Relaxed structures: ZrIn6

In ZrIn6, every Zr atom was replaced by Ti or Hf. Each began in the structure of ZrIn6, and the atoms and the lattice relaxed within its symmetry.

ZrIn6 (Fm-3m), relaxed in WC (GPAW):
{"group": "Fm-3m", "cell": {"a": 8.815}, "sites": [["In", "24d", 0, 0.25, 0.25], ["Zr", "4a", 0, 0, 0]]}

ZrIn6 (Fm-3m), relaxed in rMS-RPBEl (VASP):
{"group": "Fm-3m", "cell": {"a": 8.92}, "sites": [["In", "24d", 0, 0.25, 0.25], ["Zr", "4a", 0, 0, 0]]}

ZrIn6 (Fm-3m), relaxed in r2SCAN+D3(BJ)-ATM (our DFT code):
{"group": "Fm-3m", "cell": {"a": 8.862}, "sites": [["In", "24d", 0, 0.25, 0.25], ["Zr", "4a", 0, 0, 0]]}

TiIn6 (Fm-3m), relaxed in PBEsol (our DFT code):
{"group": "Fm-3m", "cell": {"a": 8.716}, "sites": [["In", "24d", 0, 0.25, 0.25], ["Ti", "4a", 0, 0, 0]]}

TiIn6 (Fm-3m), relaxed in WC (GPAW):
{"group": "Fm-3m", "cell": {"a": 8.697}, "sites": [["In", "24d", 0, 0.25, 0.25], ["Ti", "4a", 0, 0, 0]]}

TiIn6 (Fm-3m), relaxed in rMS-RPBEl (VASP):
{"group": "Fm-3m", "cell": {"a": 8.822}, "sites": [["In", "24d", 0, 0.25, 0.25], ["Ti", "4a", 0, 0, 0]]}

TiIn6 (Fm-3m), relaxed in r2SCAN+D3(BJ)-ATM (our DFT code):
{"group": "Fm-3m", "cell": {"a": 8.734}, "sites": [["In", "24d", 0, 0.25, 0.25], ["Ti", "4a", 0, 0, 0]]}

TiIn6 (Fm-3m), relaxed in HSE06 (our DFT code):
{"group": "Fm-3m", "cell": {"a": 8.753}, "sites": [["In", "24d", 0, 0.25, 0.25], ["Ti", "4a", 0, 0, 0]]}

TiIn6 (Fm-3m), relaxed in LDA (SIESTA):
{"group": "Fm-3m", "cell": {"a": 8.625}, "sites": [["In", "24d", 0, 0.25, 0.25], ["Ti", "4a", 0, 0, 0]]}

HfIn6 (Fm-3m), relaxed in PBEsol (our DFT code):
{"group": "Fm-3m", "cell": {"a": 8.817}, "sites": [["Hf", "4a", 0, 0, 0], ["In", "24d", 0, 0.25, 0.25]]}

HfIn6 (Fm-3m), relaxed in WC (GPAW):
{"group": "Fm-3m", "cell": {"a": 8.804}, "sites": [["Hf", "4a", 0, 0, 0], ["In", "24d", 0, 0.25, 0.25]]}

HfIn6 (Fm-3m), relaxed in rMS-RPBEl (VASP):
{"group": "Fm-3m", "cell": {"a": 8.893}, "sites": [["Hf", "4a", 0, 0, 0], ["In", "24d", 0, 0.25, 0.25]]}

HfIn6 (Fm-3m), relaxed in r2SCAN+D3(BJ)-ATM (our DFT code):
{"group": "Fm-3m", "cell": {"a": 8.839}, "sites": [["Hf", "4a", 0, 0, 0], ["In", "24d", 0, 0.25, 0.25]]}

HfIn6 (Fm-3m), relaxed in HSE06 (our DFT code):
{"group": "Fm-3m", "cell": {"a": 8.877}, "sites": [["Hf", "4a", 0, 0, 0], ["In", "24d", 0, 0.25, 0.25]]}

HfIn6 (Fm-3m), relaxed in LDA (SIESTA):
{"group": "Fm-3m", "cell": {"a": 8.718}, "sites": [["Hf", "4a", 0, 0, 0], ["In", "24d", 0, 0.25, 0.25]]}

TiIn6 (Fm-3m), held on the lattice of ZrIn6, spin-polarized, relaxed in r2SCAN (our DFT code):
{"group": "Fm-3m", "cell": {"a": 8.906}, "sites": [["In", "24d", 0, 0.25, 0.25], ["Ti", "4a", 0, 0, 0]]}

TiIn6 (Fm-3m), held on the lattice of ZrIn6, spin-polarized, relaxed in PBEsol (our DFT code):
{"group": "Fm-3m", "cell": {"a": 8.833}, "sites": [["In", "24d", 0, 0.25, 0.25], ["Ti", "4a", 0, 0, 0]]}

TiIn6 (Fm-3m), held on the lattice of ZrIn6, spin-polarized, relaxed in WC (GPAW):
{"group": "Fm-3m", "cell": {"a": 8.815}, "sites": [["In", "24d", 0, 0.25, 0.25], ["Ti", "4a", 0, 0, 0]]}

TiIn6 (Fm-3m), held on the lattice of ZrIn6, spin-polarized, relaxed in rMS-RPBEl (VASP):
{"group": "Fm-3m", "cell": {"a": 8.92}, "sites": [["In", "24d", 0, 0.25, 0.25], ["Ti", "4a", 0, 0, 0]]}

TiIn6 (Fm-3m), held on the lattice of ZrIn6, spin-polarized, relaxed in r2SCAN+D3(BJ)-ATM (our DFT code):
{"group": "Fm-3m", "cell": {"a": 8.862}, "sites": [["In", "24d", 0, 0.25, 0.25], ["Ti", "4a", 0, 0, 0]]}

TiIn6 (Fm-3m), held on the lattice of ZrIn6, spin-polarized, relaxed in LDA (SIESTA):
{"group": "Fm-3m", "cell": {"a": 8.754}, "sites": [["In", "24d", 0, 0.25, 0.25], ["Ti", "4a", 0, 0, 0]]}
